Relaxed surfaces of YCu4Zn2 (I4/mmm)

Miller indices refer to the conventional cell with roughly a = 6.3 Å, c = 4.9 Å. A slab's termination, or an adsorbate's site, needn't be the most stable one. Unless it was free, the lattice is the bulk crystal's, which may come from another functional.

A (211) slab (20 Cu, 5 Y and 10 Zn atoms), relaxed in PBEsol:
35
Lattice="5.1206 0 0 1.5916 7.8711 0 0 0 26.661" pbc="T T F"
Cu 1.461 3.343 7.906
Zn 5.453 7.306 7.993
Cu 2.811 7.285 8.232
Y 3.982 4.456 8.459
Cu 5.092 1.598 8.56
Zn 2.621 1.352 8.953
Cu 1.385 5.466 9.118
Cu 4.234 6.807 10.131
Zn 1.411 3.012 10.362
Cu 3.964 2.778 10.668
Y 0.01 0.014 10.887
Cu 2.776 5.12 11.066
Zn 5.349 4.857 11.44
Cu 2.478 1.093 11.617
Cu 5.421 2.45 12.589
Zn 4.152 6.578 12.734
Cu 1.595 6.291 13.155
Y 2.768 3.537 13.33
Cu 3.941 0.783 13.506
Zn 1.384 0.496 13.927
Cu 5.236 4.624 14.071
Cu 3.058 5.98 15.044
Zn 5.308 2.216 15.221
Cu 2.76 1.953 15.595
Y 5.526 7.059 15.774
Cu 1.572 4.295 15.993
Zn 4.125 4.061 16.299
Cu 1.302 0.266 16.53
Cu 4.151 1.608 17.543
Zn 2.915 5.722 17.708
Cu 5.564 5.476 18.101
Y 1.554 2.618 18.202
Cu 4.317 7.659 18.429
Zn 1.675 7.639 18.668
Cu 4.075 3.731 18.755

A (112) slab (20 Cu, 5 Y and 10 Zn atoms), relaxed in PBEsol:
35
Lattice="5.1206 0 0 0 8.9882 0 0 0 25.5579" pbc="T T F"
Cu 4.722 0 7.884
Zn 3.809 2.257 8.453
Y 1.112 4.494 8.545
Zn 3.809 6.731 8.453
Cu 1.154 1.709 8.584
Cu 1.154 7.279 8.584
Cu 2.672 0 9.251
Cu 3.587 4.494 9.763
Zn 2.569 2.269 10.616
Zn 2.569 6.719 10.616
Y 5.108 0 10.675
Cu 5.107 2.823 10.667
Cu 5.107 6.166 10.667
Cu 1.516 4.494 11.453
Cu 2.442 0 11.944
Cu 3.944 1.711 12.779
Zn 1.384 2.248 12.779
Y 3.944 4.494 12.779
Zn 1.384 6.74 12.779
Cu 3.944 7.278 12.779
Cu 0.326 0 13.614
Cu 1.252 4.494 14.105
Y 2.781 0 14.883
Zn 0.199 2.269 14.942
Cu 2.782 2.823 14.891
Cu 2.782 6.166 14.891
Zn 0.199 6.719 14.942
Cu 4.301 4.494 15.795
Cu 0.096 0 16.306
Cu 1.614 1.709 16.974
Y 1.656 4.494 17.013
Cu 1.614 7.279 16.974
Zn 4.08 2.257 17.105
Zn 4.08 6.731 17.105
Cu 3.166 0 17.674

A (110) slab (12 Cu, 3 Y and 6 Zn atoms), relaxed in PBEsol with the first 7 atoms held:
21
Lattice="4.9085 0 0 2.4543 4.4941 0 0 0 27.0694" pbc="T T F"
Cu 2.454 0 12.144
Zn 1.227 2.247 12.678
Zn 3.681 2.247 12.678
Cu 0 0 13.212
Y 2.454 0 14.925
Cu 4.909 1.713 14.925
Cu 2.454 2.781 14.925
Cu 0 0 7.72
Zn 1.227 2.247 8.266
Zn 3.681 2.247 8.266
Cu 2.454 0 8.502
Y 0 0 10.4
Cu 2.454 1.653 10.418
Cu 4.909 2.841 10.418
Cu 0 0 16.663
Zn 1.227 2.247 17.143
Zn 3.681 2.247 17.143
Cu 2.454 0 17.726
Y 0 0 19.424
Cu 2.454 1.72 19.405
Cu 4.909 2.774 19.405

A (301) slab (24 Cu, 6 Y and 12 Zn atoms), relaxed in PBEsol:
42
Lattice="6.3556 0 0 3.1778 8.0193 0 0 0 25.9981" pbc="T T F"
Zn 6.356 6.637 7.871
Cu 1.228 2.915 8.075
Cu 5.128 2.915 8.075
Y 6.356 0.092 8.157
Cu 4.372 5.3 8.336
Cu 8.34 5.3 8.336
Zn 3.178 1.054 8.625
Zn 3.178 3.347 9.618
Cu 5.106 7.253 9.964
Cu 7.606 7.253 9.964
Y 6.356 4.486 10.128
Cu 1.232 1.751 10.193
Cu 5.124 1.751 10.193
Zn 3.178 5.611 10.628
Zn 3.178 7.893 11.53
Cu 1.971 3.711 11.897
Cu 4.385 3.711 11.897
Y 3.178 0.97 12.03
Cu 5.151 6.27 12.183
Cu 7.561 6.27 12.183
Zn 6.356 2.13 12.482
Zn 6.356 4.365 13.516
Cu 1.205 0.225 13.816
Cu 5.151 0.225 13.816
Y 3.178 5.524 13.968
Cu 1.971 2.783 14.102
Cu 4.385 2.783 14.102
Zn 6.356 6.621 14.468
Zn 3.178 0.884 15.37
Cu 5.124 4.744 15.805
Cu 7.588 4.744 15.805
Y 6.356 2.009 15.87
Cu 4.428 7.261 16.034
Cu 8.283 7.261 16.034
Zn 3.178 3.148 16.38
Zn 3.178 5.441 17.373
Cu 1.984 1.195 17.662
Cu 4.372 1.195 17.662
Y 6.356 6.403 17.841
Cu 5.128 3.58 17.923
Cu 7.583 3.58 17.923
Zn 3.178 7.878 18.127

A (101) slab (16 Cu, 4 Y and 8 Zn atoms), relaxed in PBEsol with the first 10 atoms held:
28
Lattice="5.1206 0 0 1.1763 4.9836 0 0 0 29.8681" pbc="T T F"
Zn 0.208 0.164 12.506
Cu 2.768 0.646 12.737
Cu 1.265 2.546 12.737
Cu 4.271 1.836 14.218
Cu 2.768 3.735 14.218
Zn 5.328 4.217 14.448
Y 1.592 1.26 15.42
Zn 4.152 3.286 16.391
Cu 4.033 0.684 16.622
Cu 1.592 3.768 16.622
Y 6.232 4.933 7.86
Zn 2.614 2.069 8.521
Cu 5.095 2.492 8.886
Cu 3.595 4.386 8.886
Cu 3.93 0.606 10.358
Cu 1.493 3.685 10.358
Zn 1.394 1.103 10.528
Y 3.941 3.119 11.549
Cu 5.54 1.871 18.095
Cu 3.093 4.962 18.095
Zn 2.979 2.358 18.334
Y 5.539 4.384 19.288
Zn 1.811 1.433 20.261
Cu 4.358 1.929 20.522
Cu 2.879 3.798 20.522
Cu 3.215 0.096 21.856
Cu 0.832 3.107 21.856
Zn 0.526 0.416 22.071

A (411) slab (28 Cu, 7 Y and 14 Zn atoms), relaxed in PBEsol:
49
Lattice="8.0304 0 0 1.9854 8.3944 0 0 0 25.4559" pbc="T T F"
Cu 4.541 0.919 7.779
Zn 3.831 3.349 8.172
Cu 8.312 7.69 8.291
Y 6.986 2.302 8.383
Cu 7.528 5.298 8.57
Zn 2.256 1.54 8.776
Cu 1.446 3.915 8.945
Cu 3.368 5.584 9.102
Zn 2.735 8.13 9.464
Cu 5.471 4.337 9.632
Y 5.858 7.25 9.711
Cu 4.551 1.752 10.015
Zn 9.262 6.303 10.175
Cu 6.478 0.349 10.453
Cu 0.504 2.041 10.59
Zn 7.774 4.483 10.935
Cu 2.452 0.712 11.214
Y 2.983 3.651 11.289
Cu 3.536 6.545 11.334
Zn 6.254 2.709 11.64
Cu 5.463 5.175 11.912
Cu 7.501 6.825 11.984
Zn 4.793 0.887 12.406
Cu 1.415 5.489 12.617
Y 0 0 12.728
Cu 8.601 2.906 12.838
Zn 5.223 7.507 13.05
Cu 2.515 1.569 13.472
Cu 4.553 3.219 13.544
Zn 3.762 5.685 13.816
Cu 6.48 1.849 14.121
Y 7.032 4.743 14.167
Cu 7.563 7.682 14.241
Zn 2.242 3.912 14.521
Cu 9.511 6.354 14.866
Cu 3.538 8.045 15.003
Zn 0.754 2.092 15.281
Cu 5.465 6.642 15.441
Y 4.158 1.144 15.744
Cu 4.544 4.057 15.824
Zn 7.28 0.264 15.992
Cu 6.648 2.811 16.354
Cu 8.57 4.479 16.511
Zn 7.76 6.854 16.68
Cu 2.488 3.096 16.886
Y 3.03 6.093 17.073
Cu 1.704 0.704 17.164
Zn 6.185 5.045 17.284
Cu 5.475 7.475 17.677

A (213) slab (32 Cu, 8 Y and 16 Zn atoms), relaxed in PBEsol with the first 21 atoms held:
56
Lattice="5.1206 0 0 1.1763 13.6533 0 0 0 26.8475" pbc="T T F"
Cu 5.121 6.129 11.567
Zn 2.56 6.657 11.651
Cu 3.617 13.443 11.904
Y 5.121 8.876 12.006
Cu 1.503 4.308 12.107
Zn 2.56 11.095 12.36
Cu 5.121 11.622 12.445
Cu 3.944 1.352 12.985
Zn 1.384 1.879 13.069
Cu 2.441 8.665 13.322
Y 3.944 4.098 13.424
Cu 1.503 13.184 13.525
Zn 1.384 6.317 13.778
Cu 3.944 6.844 13.863
Cu 3.944 10.227 14.403
Zn 1.384 10.755 14.487
Cu 1.265 3.888 14.74
Y 3.944 12.974 14.842
Cu 5.448 8.406 14.943
Zn 0.208 1.539 15.196
Cu 2.768 2.067 15.281
Cu 4.727 0.406 7.886
Y 2.29 9.51 7.97
Zn 4.996 11.711 8.085
Cu 2.333 12.252 8.3
Cu 1.154 2.016 8.835
Zn 3.815 2.568 8.803
Cu 4.777 9.317 9.101
Cu 2.663 0.209 9.221
Y 1.11 4.799 9.238
Zn 3.775 7.026 9.434
Cu 1.157 7.514 9.649
Cu 1.164 10.872 10.215
Zn 3.749 11.412 10.227
Cu 3.586 4.595 10.453
Y 6.282 13.648 10.622
Cu 2.674 9.068 10.727
Zn 2.567 2.242 10.934
Cu 5.102 2.783 11.064
Cu 2.777 5.414 15.773
Zn 5.301 5.957 15.908
Cu 1.256 12.786 16.155
Y 2.771 8.203 16.252
Cu 4.299 3.61 16.397
Zn 5.312 10.411 16.576
Cu 2.771 11.036 16.722
Cu 1.665 0.582 17.177
Zn 4.11 1.183 17.351
Y 1.656 3.366 17.596
Cu 5.24 7.962 17.704
Cu 4.463 12.472 17.707
Zn 4.049 5.644 18.045
Cu 1.567 6.097 17.99
Cu 1.564 9.723 18.494
Zn 4.03 9.983 18.629
Cu 2.998 7.765 18.936

A (431) slab (36 Cu, 9 Y and 18 Zn atoms), relaxed in PBEsol:
63
Lattice="5.1206 0 0 2.007 15.7335 0 0 0 25.9058" pbc="T T F"
Cu 1.34 2.312 7.902
Cu 4.429 12.42 7.902
Zn 3.161 10.156 7.965
Y 3.857 3.477 8.083
Cu 5.636 10.19 8.204
Cu 1.21 4.702 8.437
Zn 1.89 12.249 8.409
Cu 4.335 6.216 8.917
Cu 5.029 0.771 9.022
Zn 5.763 14.291 9.047
Y 1.698 7.512 9.203
Cu 3.187 14.257 9.234
Zn 2.546 0.66 9.507
Cu 4.211 8.695 9.567
Cu 1.939 10.313 10.17
Zn 1.39 2.68 10.336
Cu 2.761 4.953 10.275
Y 4.419 11.644 10.474
Cu 3.933 2.572 10.681
Zn 5.324 4.761 10.832
Cu 1.792 12.909 10.868
Cu 4.581 14.473 11.295
Zn 4.162 6.846 11.426
Cu 5.553 9.036 11.546
Y 5.08 0 11.693
Cu 1.608 6.702 11.877
Zn 3.009 8.912 12.007
Cu 2.453 1.251 12.124
Cu 5.416 2.828 12.602
Zn 1.802 10.947 12.698
Cu 3.193 13.171 12.794
Y 2.768 4.129 12.953
Cu 4.35 10.82 13.112
Zn 5.741 13.044 13.208
Cu 5.24 5.429 13.304
Cu 3.082 7.006 13.782
Zn 4.534 15.078 13.899
Cu 3.927 1.555 14.029
Y 5.576 8.257 14.213
Cu 1.99 14.955 14.359
Zn 1.373 1.411 14.48
Cu 2.962 9.518 14.611
Cu 5.751 11.081 15.038
Zn 5.333 3.496 15.074
Cu 1.603 5.685 15.225
Y 3.124 12.347 15.431
Cu 2.775 3.304 15.631
Zn 4.146 5.577 15.57
Cu 5.604 13.678 15.736
Cu 3.332 15.295 16.339
Zn 2.99 7.597 16.398
Y 3.838 0.745 16.703
Cu 4.356 9.734 16.672
Cu 5.628 7.486 16.884
Zn 1.78 9.699 16.859
Cu 1.201 2.041 16.989
Cu 4.326 3.555 17.469
Zn 5.653 11.741 17.497
Cu 1.907 13.8 17.701
Y 1.679 4.78 17.823
Zn 4.382 13.834 17.941
Cu 4.196 5.945 18.004
Cu 3.113 11.57 18.003
